Relaxed crystal structures

Ba5V3O12F (P63/m), relaxed in r2SCAN:
{"group": "P6_3/m", "cell": {"a": 10.449, "c": 7.873}, "sites": [["Ba", "4f", "1/3", "2/3", 0.0007], ["Ba", "6h", 0.2401, -0.015, 0.25], ["V", "6h", 0.4015, 0.3677, 0.25], ["O", "6h", 0.3265, 0.4814, 0.25], ["O", "6h", 0.591, 0.4659, 0.25], ["O", "12i", 0.3462, 0.2548, 0.0764], ["F", "2a", 0, 0, 0.25]]}

RbK2VO4 (P213), relaxed in r2SCAN:
{"group": "P2_13", "cell": {"a": 8.334}, "sites": [["Rb", "4a", 0.5449, 0.5449, 0.5449], ["K", "4a", 0.288, 0.288, 0.288], ["K", "4a", 0.7705, 0.7705, 0.7705], ["V", "4a", -0.0092, -0.0092, -0.0092], ["O", "4a", 0.1082, 0.1082, 0.1082], ["O", "12b", 0.7921, 0.0445, 0.0092]]}

RbK2VO4 (Pnma), relaxed in r2SCAN:
{"group": "Pnma", "cell": {"a": 7.979, "b": 8.759, "c": 8.193}, "sites": [["Rb", "4c", 0.1719, 0.25, 0.0529], ["K", "8d", 0.0404, 0.537, 0.2778], ["V", "4c", 0.2253, 0.25, 0.5063], ["O", "4c", 0.0237, 0.25, 0.4328], ["O", "4c", 0.2182, 0.25, 0.7162], ["O", "8d", 0.1744, 0.5875, 0.9432]]}

NdVO4 (P21/c), relaxed in r2SCAN:
{"group": "P2_1/n", "cell": {"a": 6.948, "b": 7.187, "c": 6.646, "beta": 105}, "sites": [["Nd", "4e", 0.2771, 0.1535, 0.0991], ["V", "4e", 0.2998, 0.1633, 0.6155], ["O", "4e", 0.2482, -0.004, 0.4231], ["O", "4e", 0.388, 0.3473, 0.5038], ["O", "4e", 0.4808, 0.1033, 0.8298], ["O", "4e", 0.1133, 0.2182, 0.7284]]}

La4V3O12(PO4) (P1), relaxed in r2SCAN:
{"group": "P1", "cell": {"a": 7.011, "b": 7.243, "c": 6.674, "alpha": 90.35, "beta": 104.64, "gamma": 89.72}, "sites": [["La", "1a", 0.279, 0.157, 0.103], ["La", "1a", 0.2251, 0.6551, 0.408], ["La", "1a", 0.7199, 0.8485, 0.8962], ["La", "1a", 0.784, 0.3381, 0.6047], ["P", "1a", 0.3084, 0.164, 0.618], ["V", "1a", 0.2001, 0.6651, 0.8921], ["V", "1a", 0.6996, 0.8325, 0.3846], ["V", "1a", 0.7998, 0.3393, 0.1128], ["O", "1a", 0.2586, 0.0094, 0.4524], ["O", "1a", 0.3804, 0.329, 0.5099], ["O", "1a", 0.475, 0.1094, 0.8088], ["O", "1a", 0.1344, 0.2137, 0.7102], ["O", "1a", 0.2552, 0.4971, 0.0789], ["O", "1a", 0.1176, 0.8462, 0.0125], ["O", "1a", 0.0176, 0.6076, 0.6817], ["O", "1a", 0.3838, 0.7173, 0.7779], ["O", "1a", 0.7576, -0.0016, 0.5745], ["O", "1a", 0.612, 0.6509, 0.4979], ["O", "1a", 0.5203, 0.8963, 0.1742], ["O", "1a", 0.8855, 0.7814, 0.273], ["O", "1a", 0.7418, 0.5063, 0.9266], ["O", "1a", 0.8897, 0.1635, 0.9878], ["O", "1a", 0.9789, 0.4003, 0.323], ["O", "1a", 0.6186, 0.2771, 0.2272]]}
